Relaxed structures from a DFT study of the reaction N-H* + Hf(NMe2)4 → N-Hf(NMe2)3* + HNMe2 (first ligand exchange) on β-Si3N4(0001) with 6.0 NH2 and 6.0 NH per nm²

They can include metastable forms and reference structures, such as a clean host or a free molecule. Learned potentials proposed many of the starting structures, and made any amorphous part.

A slab (C8H69HfN73Si45), relaxed in r2SCAN+rVV10 with the first 60 atoms held:
196
Lattice="13.1581 0 0 -6.5791 11.3953 0 0 0 27.5" pbc="T T F"
H 10.907 0.976 6
H 6.859 1.361 6
H 1.971 1.461 6
H 4.328 4.775 6
H 0.28 5.159 6
H 8.55 5.26 6
H -2.251 8.573 6
H 6.859 8.958 6
H 1.971 9.058 6
H 4.546 1.866 6.36
H -0.657 2.727 6.36
H 9.269 3.005 6.359
H -2.033 5.664 6.36
H 5.922 6.525 6.36
H 2.689 6.803 6.359
H 4.546 9.463 6.36
H -0.657 10.323 6.36
H -3.89 10.602 6.359
N 8.772 0 7.197
Si 10.487 0.212 7.197
Si 7.731 1.379 7.197
Si 1.52 2.207 7.197
N -0.203 2.392 7.197
N 4.609 2.426 7.197
N 8.752 2.779 7.197
N 2.193 3.798 7.197
Si 3.908 4.011 7.197
Si 1.152 5.177 7.197
Si 8.099 6.006 7.197
N -1.97 6.225 7.197
N 6.376 6.191 7.197
N 2.173 6.577 7.197
N -4.386 7.597 7.197
Si -2.672 7.809 7.197
Si 7.731 8.975 7.197
Si 1.52 9.804 7.197
N -0.203 9.989 7.197
N 4.609 10.023 7.197
N -4.406 10.375 7.197
N 4.386 0 8.649
N 10.985 1.02 8.649
N 1.97 1.372 8.649
N 6.783 1.406 8.649
Si 5.059 1.591 8.649
Si -1.152 2.42 8.649
Si 9.251 3.586 8.649
N -2.193 3.799 8.649
N 4.406 4.818 8.649
N 0.203 5.205 8.649
N 8.549 5.171 8.649
Si -1.52 5.389 8.649
Si 5.427 6.218 8.649
Si 2.672 7.384 8.649
N 4.386 7.597 8.649
N -2.173 8.617 8.649
N 1.97 8.969 8.649
N 6.782 9.003 8.649
Si 5.059 9.188 8.649
Si -1.152 10.017 8.649
Si -3.908 11.183 8.649
N 8.772 0 10.131
Si 10.493 0.2 10.102
Si 7.738 1.39 10.102
Si 1.506 2.208 10.102
N -0.219 2.391 10.095
N 4.618 2.413 10.095
N 8.76 2.792 10.094
N 2.193 3.798 10.132
Si 3.914 3.999 10.102
Si 1.159 5.189 10.102
Si 8.085 6.006 10.101
N -1.962 6.211 10.095
N 6.36 6.191 10.095
N 2.18 6.591 10.095
N -4.386 7.597 10.131
Si -2.665 7.797 10.101
Si 7.738 8.988 10.101
Si 1.506 9.805 10.103
N -0.219 9.989 10.094
N 4.617 10.009 10.094
N -4.398 10.389 10.095
N 4.388 0.001 11.649
N 10.991 0.999 11.556
N 1.954 1.376 11.556
N 6.798 1.422 11.557
Si 5.079 1.588 11.557
Si -1.164 2.405 11.557
Si 9.246 3.6 11.555
N -2.193 3.796 11.649
N 4.41 4.802 11.556
N 0.215 5.216 11.556
N 8.531 5.174 11.555
Si -1.505 5.382 11.555
Si 5.414 6.209 11.556
Si 2.664 7.402 11.557
N 4.384 7.598 11.65
N -2.167 8.599 11.556
N 1.948 8.974 11.558
N 6.795 9.018 11.556
Si 5.074 9.185 11.556
Si -1.162 10.005 11.556
Si -3.909 11.199 11.555
N -0.154 2.42 12.936
N 4.56 2.455 12.936
N 8.755 2.725 12.938
N -2.019 6.247 12.937
N 6.42 6.221 12.938
N 2.173 6.519 12.936
N -0.159 10.018 12.939
N 4.562 10.048 12.939
N -4.401 10.321 12.937
Si 10.475 0.226 13.023
Si 7.724 1.364 13.025
Si 1.54 2.208 13.019
Si 3.897 4.027 13.019
Si 1.143 5.159 13.019
Si 8.114 6.009 13.015
Si -2.682 7.82 13.015
Si 7.727 8.96 13.016
Si 1.536 9.805 13.027
N 8.771 0 13.189
N 2.193 3.798 13.188
N -4.386 7.596 13.181
H 4.152 1.822 13.622
H 9.518 2.674 13.612
H -0.497 3.093 13.62
H -2.438 5.614 13.618
H 2.926 6.481 13.621
H 6.082 6.901 13.618
H 4.133 9.413 13.613
H -3.643 10.274 13.618
H -0.496 10.704 13.614
N 10.925 1.131 14.416
N 6.721 1.308 14.421
N 2.097 1.375 14.431
N 4.339 4.927 14.43
N 0.142 5.092 14.431
N 8.67 5.171 14.423
N -2.235 8.72 14.423
N 6.724 8.896 14.422
N 2.09 8.965 14.421
H 8.356 4.217 14.533
H -1.252 8.925 14.534
H 6.052 9.642 14.533
H 1.782 0.424 14.561
H 11.902 1.337 14.557
H 6.054 2.051 14.561
H 5.32 5.13 14.561
H -0.523 5.841 14.56
H 1.785 8.014 14.561
H 10.435 0.93 15.28
H 7.136 0.981 15.286
H 2.023 1.911 15.284
H 3.913 4.594 15.284
H 0.647 4.896 15.284
H 8.578 5.694 15.283
H -2.644 8.382 15.283
H 7.219 8.71 15.284
H 2.166 9.485 15.288
H 10.083 3.184 16.005
H 4.32 8.736 15.996
H -1.163 10.85 15.99
H 0.03 9.62 16.43
H 4.789 10.397 16.371
H 8.422 2.889 16.533
C 4.391 9.476 16.804
C -0.569 10.447 16.821
C 9.46 2.936 16.874
H 5.606 1.734 17.038
H 11.918 1.813 17.006
H 2.316 7.77 17.131
N 6.866 0.066 17.399
N 3.1 9.717 17.415
N 9.853 1.672 17.464
H 5.121 9.094 17.536
H 9.55 3.763 17.594
H -1.275 10.043 17.564
C 6.11 1.214 17.866
C 11.247 1.667 17.865
C 2.521 8.492 17.936
Hf 8.789 0.045 18.046
H 11.52 0.708 18.327
H 6.767 1.942 18.359
H 1.568 8.692 18.441
H 5.339 0.924 18.596
H 11.468 2.459 18.596
H 3.184 8.001 18.663
H 0.286 10.288 20.048
N 8.642 0.016 20.088
H 10.351 1.162 20.515
C 1 10.701 20.767
C 9.557 0.618 21.031
H 1.382 9.868 21.378
H 0.437 11.364 21.442
H 9.045 1.336 21.692
H 3.454 11.262 21.681

A slab (C8H69HfN73Si45), relaxed in r2SCAN+rVV10 with the first 60 atoms held:
196
Lattice="13.1581 0 0 -6.5791 11.3953 0 0 0 27.5" pbc="T T F"
H 10.907 0.976 6
H 6.859 1.361 6
H 1.971 1.461 6
H 4.328 4.775 6
H 0.28 5.159 6
H 8.55 5.26 6
H -2.251 8.573 6
H 6.859 8.958 6
H 1.971 9.058 6
H 4.546 1.866 6.36
H -0.657 2.727 6.36
H 9.269 3.005 6.359
H -2.033 5.664 6.36
H 5.922 6.525 6.36
H 2.689 6.803 6.359
H 4.546 9.463 6.36
H -0.657 10.323 6.36
H -3.89 10.602 6.359
N 8.772 0 7.197
Si 10.487 0.212 7.197
Si 7.731 1.379 7.197
Si 1.52 2.207 7.197
N -0.203 2.392 7.197
N 4.609 2.426 7.197
N 8.752 2.779 7.197
N 2.193 3.798 7.197
Si 3.908 4.011 7.197
Si 1.152 5.177 7.197
Si 8.099 6.006 7.197
N -1.97 6.225 7.197
N 6.376 6.191 7.197
N 2.173 6.577 7.197
N -4.386 7.597 7.197
Si -2.672 7.809 7.197
Si 7.731 8.975 7.197
Si 1.52 9.804 7.197
N -0.203 9.989 7.197
N 4.609 10.023 7.197
N -4.406 10.375 7.197
N 4.386 0 8.649
N 10.985 1.02 8.649
N 1.97 1.372 8.649
N 6.783 1.406 8.649
Si 5.059 1.591 8.649
Si -1.152 2.42 8.649
Si 9.251 3.586 8.649
N -2.193 3.799 8.649
N 4.406 4.818 8.649
N 0.203 5.205 8.649
N 8.549 5.171 8.649
Si -1.52 5.389 8.649
Si 5.427 6.218 8.649
Si 2.672 7.384 8.649
N 4.386 7.597 8.649
N -2.173 8.617 8.649
N 1.97 8.969 8.649
N 6.782 9.003 8.649
Si 5.059 9.188 8.649
Si -1.152 10.017 8.649
Si -3.908 11.183 8.649
N 8.772 0 10.131
Si 10.493 0.2 10.102
Si 7.738 1.391 10.103
Si 1.506 2.208 10.102
N -0.219 2.391 10.095
N 4.618 2.413 10.095
N 8.76 2.792 10.094
N 2.193 3.798 10.132
Si 3.914 3.998 10.102
Si 1.159 5.189 10.102
Si 8.085 6.006 10.101
N -1.962 6.211 10.095
N 6.36 6.191 10.095
N 2.18 6.591 10.095
N -4.386 7.597 10.132
Si -2.665 7.797 10.101
Si 7.738 8.987 10.101
Si 1.506 9.805 10.102
N -0.219 9.989 10.094
N 4.617 10.009 10.094
N -4.397 10.389 10.095
N 4.388 0.001 11.65
N 10.991 0.999 11.557
N 1.954 1.376 11.557
N 6.798 1.422 11.558
Si 5.079 1.588 11.557
Si -1.164 2.405 11.557
Si 9.246 3.6 11.556
N 10.965 3.796 11.649
N 4.41 4.802 11.556
N 0.215 5.217 11.556
N 8.53 5.174 11.556
Si -1.505 5.382 11.555
Si 5.414 6.208 11.555
Si 2.664 7.402 11.556
N 4.384 7.598 11.649
N -2.167 8.599 11.556
N 1.949 8.974 11.556
N 6.795 9.018 11.555
Si 5.074 9.184 11.555
Si -1.162 10.005 11.556
Si -3.909 11.199 11.556
N -0.153 2.42 12.936
N 4.559 2.456 12.936
N 8.755 2.725 12.939
N -2.02 6.247 12.937
N 6.419 6.222 12.937
N 2.173 6.519 12.935
N -0.158 10.017 12.939
N 4.561 10.047 12.938
N -4.4 10.321 12.937
Si 10.477 0.226 13.025
Si 7.723 1.364 13.027
Si 1.54 2.209 13.019
Si 3.896 4.028 13.02
Si 1.142 5.159 13.019
Si 8.113 6.009 13.016
Si -2.683 7.82 13.016
Si 7.726 8.96 13.016
Si 1.538 9.807 13.022
N 8.773 0.001 13.188
N 2.193 3.799 13.189
N -4.387 7.597 13.181
H 4.15 1.822 13.622
H 9.519 2.673 13.613
H -0.499 3.09 13.622
H -2.438 5.615 13.619
H 2.927 6.481 13.619
H 6.081 6.9 13.619
H 4.134 9.412 13.611
H -3.643 10.273 13.618
H -0.493 10.706 13.612
N 10.93 1.122 14.421
N 6.719 1.303 14.422
N 2.098 1.375 14.43
N 4.339 4.929 14.431
N 0.142 5.094 14.431
N 8.668 5.172 14.423
N -2.236 8.721 14.421
N 6.722 8.899 14.422
N 2.097 8.965 14.415
H 8.355 4.218 14.533
H -1.254 8.932 14.529
H 6.051 9.647 14.529
H 1.785 0.422 14.557
H 11.907 1.328 14.562
H 6.047 2.042 14.562
H 5.32 5.129 14.562
H -0.523 5.843 14.561
H 1.786 8.015 14.555
H 10.439 0.925 15.285
H 7.133 0.978 15.288
H 2.019 1.908 15.285
H 3.911 4.597 15.284
H 0.643 4.89 15.285
H 8.577 5.694 15.284
H -2.64 8.383 15.284
H 7.221 8.722 15.284
H 2.171 9.488 15.279
H 9.966 3.168 15.989
H 4.305 8.662 16.003
H -1.17 10.875 15.996
H 8.307 2.754 16.443
H 0.037 9.638 16.364
H 4.866 10.253 16.531
C 9.326 2.856 16.825
C -0.566 10.438 16.802
C 4.394 9.327 16.871
H 11.854 1.852 17.028
H 2.198 7.749 16.987
H 5.552 1.678 17.146
N 6.862 0.038 17.423
N 9.778 1.606 17.397
N 3.099 9.61 17.457
H -1.263 9.987 17.528
H 9.339 3.669 17.569
H 5.067 8.842 17.594
C 6.083 1.145 17.949
C 11.153 1.684 17.859
C 2.402 8.399 17.85
Hf 2.223 11.344 18.045
H 1.434 8.636 18.312
H 11.452 0.753 18.357
H 6.728 1.876 18.452
H 11.293 2.499 18.584
H 2.98 7.81 18.578
H 5.332 0.811 18.68
N 8.863 0.084 20.087
H 8.775 2.185 20.063
H 2.437 9.424 20.497
C 8.779 1.355 20.776
C 2.353 10.379 21.022
H 7.868 1.434 21.389
H 9.636 1.507 21.451
H 1.462 10.329 21.667
H 3.227 10.465 21.686

A slab (C8H69HfN73Si45), relaxed in r2SCAN+rVV10 with the first 60 atoms held:
196
Lattice="13.1581 0 0 -6.5791 11.3953 0 0 0 27.5" pbc="T T F"
H 10.907 0.976 6
H 6.859 1.361 6
H 1.971 1.461 6
H 4.328 4.775 6
H 0.28 5.159 6
H 8.55 5.26 6
H -2.251 8.573 6
H 6.859 8.958 6
H 1.971 9.058 6
H 4.546 1.866 6.36
H -0.657 2.727 6.36
H 9.269 3.005 6.359
H -2.033 5.664 6.36
H 5.922 6.525 6.36
H 2.689 6.803 6.359
H 4.546 9.463 6.36
H -0.657 10.323 6.36
H -3.89 10.602 6.359
N 8.772 0 7.197
Si 10.487 0.212 7.197
Si 7.731 1.379 7.197
Si 1.52 2.207 7.197
N -0.203 2.392 7.197
N 4.609 2.426 7.197
N 8.752 2.779 7.197
N 2.193 3.798 7.197
Si 3.908 4.011 7.197
Si 1.152 5.177 7.197
Si 8.099 6.006 7.197
N -1.97 6.225 7.197
N 6.376 6.191 7.197
N 2.173 6.577 7.197
N -4.386 7.597 7.197
Si -2.672 7.809 7.197
Si 7.731 8.975 7.197
Si 1.52 9.804 7.197
N -0.203 9.989 7.197
N 4.609 10.023 7.197
N -4.406 10.375 7.197
N 4.386 0 8.649
N 10.985 1.02 8.649
N 1.97 1.372 8.649
N 6.783 1.406 8.649
Si 5.059 1.591 8.649
Si -1.152 2.42 8.649
Si 9.251 3.586 8.649
N -2.193 3.799 8.649
N 4.406 4.818 8.649
N 0.203 5.205 8.649
N 8.549 5.171 8.649
Si -1.52 5.389 8.649
Si 5.427 6.218 8.649
Si 2.672 7.384 8.649
N 4.386 7.597 8.649
N -2.173 8.617 8.649
N 1.97 8.969 8.649
N 6.782 9.003 8.649
Si 5.059 9.188 8.649
Si -1.152 10.017 8.649
Si -3.908 11.183 8.649
N 8.77 0 10.119
Si 10.489 0.205 10.1
Si 7.739 1.391 10.099
Si 1.505 2.209 10.102
N -0.219 2.393 10.095
N 4.614 2.411 10.093
N 8.76 2.794 10.094
N 2.192 3.799 10.129
Si 3.913 3.996 10.1
Si 1.159 5.19 10.103
Si 8.086 6.005 10.102
N -1.96 6.211 10.095
N 6.36 6.189 10.096
N 2.18 6.594 10.097
N -4.385 7.595 10.126
Si -2.664 7.795 10.099
Si 7.74 8.984 10.1
Si 1.507 9.805 10.102
N -0.219 9.984 10.099
N 4.613 10.01 10.099
N -4.4 10.389 10.094
N 10.974 1.015 11.548
N 6.794 1.42 11.549
N 1.954 1.379 11.556
Si 5.077 1.581 11.552
Si -1.165 2.407 11.556
Si 9.249 3.602 11.557
N -2.191 3.801 11.65
N 4.409 4.795 11.556
N 0.219 5.22 11.56
N 8.53 5.175 11.556
Si -1.501 5.386 11.558
Si 5.413 6.2 11.554
Si 2.666 7.403 11.559
N -2.172 8.597 11.552
N 1.957 8.98 11.564
N 6.798 9.002 11.556
Si 5.078 9.179 11.552
Si -1.162 9.998 11.563
Si -3.909 11.202 11.551
N -2.19 11.389 11.648
N 4.387 7.592 11.652
N -0.161 2.407 12.94
N 4.564 2.442 12.933
N 8.75 2.734 12.94
N 6.42 6.21 12.938
N -2.01 6.254 12.939
N 2.179 6.523 12.944
N 4.582 10.067 12.924
N -4.407 10.331 12.933
Si 10.481 0.238 13.02
Si 7.724 1.369 13.01
Si 1.534 2.206 13.022
Si 3.897 4.01 13.014
Si 1.143 5.16 13.026
Si 8.116 6.001 13.021
Si -2.683 7.822 13.014
Si 7.738 8.963 13.01
Si 1.53 9.834 13.02
N -0.164 9.993 12.957
N 8.776 0.01 13.136
N 2.191 3.797 13.181
N 8.767 7.591 13.173
H 4.159 1.81 13.623
H 9.502 2.679 13.627
H -0.511 3.063 13.637
H -2.415 5.622 13.629
H 2.934 6.461 13.626
H -3.647 10.281 13.612
H 6.036 6.823 13.651
H -0.517 10.643 13.659
H 4.789 9.568 13.779
N 6.739 1.283 14.424
N 2.107 1.384 14.431
N 4.355 4.889 14.429
N 0.151 5.1 14.439
N 8.674 5.182 14.433
N -2.286 8.733 14.417
N 10.881 1.089 14.454
H 1.509 8.074 14.491
H 2.941 8.772 14.474
N 1.949 8.995 14.52
N 6.769 8.97 14.459
H 1.815 0.43 14.579
H 11.848 1.304 14.642
H 6.079 2.032 14.578
H 8.382 4.227 14.584
H 5.344 5.025 14.588
H -0.513 5.847 14.581
H -1.325 8.915 14.673
H 6.467 9.882 14.781
H -2.831 8.479 15.228
H 7.208 8.484 15.23
H 10.401 0.69 15.264
H 7.279 1.093 15.257
H 2.064 1.924 15.284
H 3.89 4.592 15.275
H 0.65 4.888 15.292
H 8.669 5.719 15.287
H 4.366 7.141 15.441
H 4.413 8.842 15.921
C 4.264 7.824 16.3
H -2.061 10.244 16.378
H -1.502 7.702 16.697
H -0.811 11.389 16.815
H 8.991 1.829 16.912
H 2.702 5.602 16.95
H 5.115 7.625 16.975
N 2.997 7.706 16.98
N -0.208 9.38 16.957
Hf 1.853 9.411 17.048
N 2.978 11.169 16.968
C -1.22 10.408 17.065
H 7.676 0.698 17.247
H 11.403 0.797 17.201
H 4.933 10.429 17.239
C 8.743 0.886 17.427
H 0.085 7.332 17.353
C -0.716 8.082 17.366
C 4.31 11.277 17.534
C 2.84 6.444 17.652
H -1.642 10.466 18.082
H 3.718 6.2 18.272
H 1.973 6.472 18.315
H -1.127 8.101 18.387
H 8.847 1.057 18.51
H 4.286 11.307 18.634
N 1.815 9.303 19.12
H 3.82 8.676 19.243
H -0.151 9.951 19.468
C 2.982 8.934 19.894
C 0.738 9.649 20.019
H 2.781 8.063 20.541
H 3.31 9.748 20.56
H 0.463 8.804 20.673
H 1.014 10.481 20.689

A slab (C8H69HfN73Si45), relaxed in r2SCAN+rVV10 with the first 60 atoms held:
196
Lattice="13.1581 0 0 -6.5791 11.3953 0 0 0 27.5" pbc="T T F"
H 10.907 0.976 6
H 6.859 1.361 6
H 1.971 1.461 6
H 4.328 4.775 6
H 0.28 5.159 6
H 8.55 5.26 6
H -2.251 8.573 6
H 6.859 8.958 6
H 1.971 9.058 6
H 4.546 1.866 6.36
H -0.657 2.727 6.36
H 9.268 3.005 6.359
H -2.033 5.664 6.36
H 5.922 6.525 6.36
H 2.69 6.803 6.359
H 4.546 9.463 6.36
H -0.657 10.323 6.36
H -3.89 10.602 6.359
N 8.772 0 7.197
Si 10.487 0.212 7.197
Si 7.731 1.378 7.197
Si 1.52 2.207 7.197
N -0.203 2.392 7.197
N 4.609 2.426 7.197
N 8.752 2.779 7.197
N 2.193 3.798 7.197
Si 3.908 4.011 7.197
Si 1.152 5.177 7.197
Si 8.099 6.006 7.197
N -1.97 6.225 7.197
N 6.376 6.19 7.197
N 2.173 6.577 7.197
N -4.386 7.597 7.197
Si -2.672 7.809 7.197
Si 7.731 8.975 7.197
Si 1.52 9.804 7.197
N -0.203 9.989 7.197
N 4.609 10.023 7.197
N -4.406 10.375 7.197
N 4.386 0 8.649
N 10.985 1.02 8.649
N 1.97 1.372 8.649
N 6.782 1.406 8.649
Si 5.059 1.591 8.649
Si -1.152 2.42 8.649
Si 9.251 3.586 8.649
N -2.193 3.798 8.649
N 4.406 4.818 8.649
N 0.203 5.205 8.649
N 8.549 5.171 8.649
Si -1.52 5.39 8.649
Si 5.427 6.218 8.649
Si 2.672 7.384 8.649
N 4.386 7.597 8.649
N -2.173 8.617 8.649
N 1.97 8.969 8.649
N 6.782 9.003 8.649
Si 5.059 9.188 8.649
Si -1.152 10.017 8.649
Si -3.908 11.183 8.649
N 8.772 0 10.131
Si 10.493 0.2 10.102
Si 7.738 1.39 10.103
Si 1.506 2.208 10.102
N -0.219 2.391 10.095
N 4.618 2.413 10.095
N 8.76 2.792 10.094
N 2.193 3.798 10.133
Si 3.914 3.998 10.102
Si 1.159 5.189 10.102
Si 8.084 6.006 10.102
N -1.963 6.211 10.095
N 6.36 6.191 10.095
N 2.18 6.591 10.096
N -4.386 7.597 10.132
Si -2.665 7.797 10.101
Si 7.738 8.988 10.102
Si 1.505 9.805 10.103
N -0.22 9.989 10.095
N 4.617 10.01 10.095
N -4.398 10.389 10.095
N 4.388 0.001 11.65
N 10.99 1 11.557
N 1.953 1.376 11.557
N 6.797 1.422 11.557
Si 5.078 1.588 11.557
Si -1.164 2.405 11.557
Si 9.246 3.6 11.555
N 10.965 3.796 11.649
N 4.41 4.803 11.557
N 0.215 5.217 11.557
N 8.531 5.174 11.556
Si -1.505 5.383 11.555
Si 5.414 6.209 11.556
Si 2.664 7.403 11.558
N 4.384 7.599 11.65
N -2.167 8.599 11.556
N 1.948 8.975 11.558
N 6.794 9.018 11.556
Si 5.073 9.185 11.557
Si -1.162 10.005 11.556
Si -3.91 11.199 11.556
N -0.154 2.421 12.937
N 4.559 2.456 12.936
N 8.754 2.726 12.938
N -2.019 6.246 12.937
N 6.419 6.221 12.938
N 2.173 6.519 12.936
N -0.159 10.018 12.94
N 4.562 10.049 12.94
N -4.401 10.321 12.938
Si 10.475 0.227 13.023
Si 7.723 1.364 13.025
Si 1.539 2.208 13.02
Si 3.896 4.028 13.02
Si 1.143 5.159 13.019
Si 8.113 6.008 13.016
Si -2.682 7.82 13.016
Si 7.726 8.96 13.017
Si 1.536 9.805 13.027
N 8.771 0 13.189
N 2.192 3.798 13.189
N -4.386 7.596 13.182
H 4.152 1.822 13.622
H 9.516 2.677 13.613
H -0.496 3.095 13.62
H -2.438 5.614 13.619
H 2.926 6.482 13.622
H 6.081 6.899 13.62
H 4.136 9.414 13.614
H -3.644 10.275 13.619
H -0.497 10.704 13.615
N 10.924 1.131 14.417
N 6.721 1.31 14.421
N 2.097 1.374 14.431
N 4.339 4.927 14.431
N 0.141 5.092 14.431
N 8.67 5.172 14.424
N -2.235 8.718 14.424
N 6.723 8.896 14.423
N 2.09 8.966 14.422
H 8.353 4.22 14.54
H -1.252 8.921 14.538
H 6.054 9.644 14.538
H 1.784 0.423 14.561
H 11.901 1.34 14.558
H 6.054 2.054 14.56
H 5.32 5.13 14.56
H -0.524 5.842 14.558
H 1.783 8.015 14.562
H 10.434 0.929 15.28
H 7.138 0.988 15.287
H 2.026 1.909 15.285
H 3.913 4.595 15.285
H 0.646 4.897 15.284
H 8.584 5.699 15.283
H -2.647 8.382 15.284
H 7.219 8.707 15.284
H 2.156 9.488 15.289
H 10.087 3.182 16.01
H 4.296 8.734 16.008
H -1.141 10.84 15.973
H 0.049 9.619 16.444
H 4.773 10.392 16.386
H 8.427 2.902 16.55
C 4.374 9.471 16.818
C -0.559 10.447 16.817
C 9.467 2.939 16.883
H 5.587 1.728 17.021
H 11.92 1.779 17.008
H 2.303 7.767 17.153
N 6.861 0.075 17.401
N 3.086 9.715 17.436
N 9.852 1.672 17.471
H 5.107 9.085 17.545
H 9.57 3.765 17.603
H -1.277 10.046 17.551
C 6.085 1.215 17.857
C 11.247 1.653 17.87
C 2.509 8.489 17.958
Hf 8.782 0.051 18.056
H 11.505 0.695 18.343
H 6.727 1.949 18.359
H 1.558 8.687 18.466
H 5.307 0.916 18.575
H 11.479 2.449 18.592
H 3.174 7.997 18.683
N 8.627 0.054 20.098
H 0.332 10.236 20.069
H 10.267 1.301 20.511
C 1.014 10.705 20.785
C 9.499 0.727 21.034
H 1.431 9.908 21.422
H 0.409 11.355 21.436
H 10.009 0.019 21.705
H 8.942 1.43 21.673

A slab (C6H62HfN72Si45), relaxed in r2SCAN+rVV10 with the first 60 atoms held:
186
Lattice="13.1581 0 0 -6.5791 11.3953 0 0 0 27.5" pbc="T T F"
H 10.907 0.976 6
H 6.859 1.361 6
H 1.971 1.461 6
H 4.328 4.775 6
H 0.28 5.159 6
H 8.55 5.26 6
H -2.251 8.573 6
H 6.859 8.958 6
H 1.971 9.058 6
H 4.546 1.866 6.36
H -0.657 2.727 6.36
H 9.269 3.005 6.359
H -2.033 5.664 6.36
H 5.922 6.525 6.36
H 2.689 6.803 6.359
H 4.546 9.463 6.36
H -0.657 10.323 6.36
H -3.89 10.602 6.359
N 8.772 0 7.197
Si 10.487 0.212 7.197
Si 7.731 1.379 7.197
Si 1.52 2.207 7.197
N -0.203 2.392 7.197
N 4.609 2.426 7.197
N 8.752 2.779 7.197
N 2.193 3.798 7.197
Si 3.908 4.011 7.197
Si 1.152 5.177 7.197
Si 8.099 6.006 7.197
N -1.97 6.225 7.197
N 6.376 6.191 7.197
N 2.173 6.577 7.197
N -4.386 7.597 7.197
Si -2.672 7.809 7.197
Si 7.731 8.975 7.197
Si 1.52 9.804 7.197
N -0.203 9.989 7.197
N 4.609 10.023 7.197
N -4.406 10.375 7.197
N 4.386 0 8.649
N 10.985 1.02 8.649
N 1.97 1.372 8.649
N 6.783 1.406 8.649
Si 5.059 1.591 8.649
Si -1.152 2.42 8.649
Si 9.251 3.586 8.649
N -2.193 3.799 8.649
N 4.406 4.818 8.649
N 0.203 5.205 8.649
N 8.549 5.171 8.649
Si -1.52 5.389 8.649
Si 5.427 6.218 8.649
Si 2.672 7.384 8.649
N 4.386 7.597 8.649
N -2.173 8.617 8.649
N 1.97 8.969 8.649
N 6.782 9.003 8.649
Si 5.059 9.188 8.649
Si -1.152 10.017 8.649
Si -3.908 11.183 8.649
Si 10.491 0.197 10.098
Si 7.741 1.388 10.1
Si 1.508 2.212 10.094
N -0.217 2.388 10.09
N 4.613 2.412 10.098
N 8.756 2.795 10.095
N 2.192 3.8 10.127
Si 3.912 4.003 10.1
Si 1.158 5.192 10.106
Si 8.086 6.01 10.101
N -1.959 6.212 10.098
N 6.361 6.195 10.093
N 2.181 6.593 10.098
N -4.386 7.6 10.128
Si -2.665 7.796 10.103
Si 7.737 8.989 10.104
Si 1.507 9.803 10.102
N -0.218 9.986 10.095
N 4.619 10.009 10.095
N -4.399 10.392 10.099
N 2.193 11.393 10.123
N 10.978 1.005 11.548
N 1.967 1.383 11.55
Si 5.079 1.577 11.549
Si -1.176 2.406 11.54
N 4.407 4.811 11.546
N 6.798 1.405 11.554
Si 9.243 3.61 11.554
N -2.195 3.801 11.648
N 0.22 5.213 11.56
N 8.535 5.185 11.556
Si -1.497 5.388 11.563
Si 5.417 6.213 11.555
Si 2.663 7.399 11.566
N -2.17 8.599 11.558
N 1.953 8.976 11.558
N 6.799 9.025 11.562
Si 5.077 9.188 11.561
Si -1.161 9.999 11.555
Si -3.909 11.198 11.561
N -2.19 11.388 11.648
N 4.384 7.601 11.656
N -0.168 2.398 12.914
N 4.579 2.458 12.922
N 8.741 2.739 12.936
N 6.428 6.227 12.934
N -2 6.254 12.949
N -0.155 10.009 12.938
N 4.57 10.061 12.94
Si 10.479 0.235 13.02
Si 7.731 1.365 13.012
Si 1.523 2.242 12.976
Si 3.924 4.034 13.016
Si 1.13 5.166 13.048
Si 8.123 6.022 13.019
N 2.153 6.536 12.952
Si -2.672 7.825 13.027
Si 7.725 8.977 13.03
Si 1.541 9.804 13.024
N -4.418 10.358 12.962
N 8.77 0 13.175
N 2.218 3.805 13.16
N -4.38 7.614 13.182
H 9.5 2.686 13.616
H -0.521 3.064 13.6
H -2.406 5.626 13.641
H 2.899 6.497 13.647
H 6.082 6.898 13.62
H 4.161 9.431 13.629
H -3.666 10.306 13.649
H -0.54 10.622 13.651
H 4.697 1.922 13.771
N 10.868 1.145 14.426
N 4.364 4.898 14.428
N 8.691 5.195 14.427
N -2.235 8.729 14.44
N 6.726 8.896 14.437
N 2.105 8.988 14.434
N 6.749 1.351 14.453
N 0.28 4.937 14.503
N 1.795 1.589 14.587
H 8.395 4.24 14.567
H 5.333 5.149 14.551
H 1.806 8.038 14.597
H -1.245 8.85 14.605
H 6.056 9.636 14.588
H 1.326 0.698 14.726
H 11.804 1.422 14.685
H 6.392 2.251 14.748
H -0.488 5.567 14.699
H 2.777 1.436 14.794
H 7.215 0.915 15.238
H 10.325 0.902 15.241
H 3.954 4.496 15.269
H 8.642 5.728 15.283
H -2.689 8.391 15.278
H 7.209 8.652 15.29
H 2.105 9.53 15.286
Hf 1.086 3.675 15.998
H 0.493 6.859 16.124
H 4.71 2.198 16.462
H 3.192 1.313 16.712
N -0.335 2.392 16.747
H -1.838 3.859 16.734
H 12.372 0.322 16.877
H 10.718 2.204 16.89
N 3.003 3.42 16.854
H 0.93 0.735 17.034
C 3.756 2.194 17.022
C -1.626 2.886 17.18
H 4.738 4.594 17.235
C 0.482 6.589 17.18
C -0.081 1.072 17.277
N 0.643 5.166 17.349
H 3.191 5.434 17.446
C 3.695 4.476 17.577
H -0.468 6.944 17.617
H 1.284 7.157 17.683
H 4.021 2.036 18.078
H -1.674 2.995 18.274
H -0.178 1.047 18.374
H 3.747 4.258 18.654
C 0.611 4.831 18.758
H 0.734 3.756 18.908
H -0.341 5.131 19.223
H 1.413 5.339 19.318
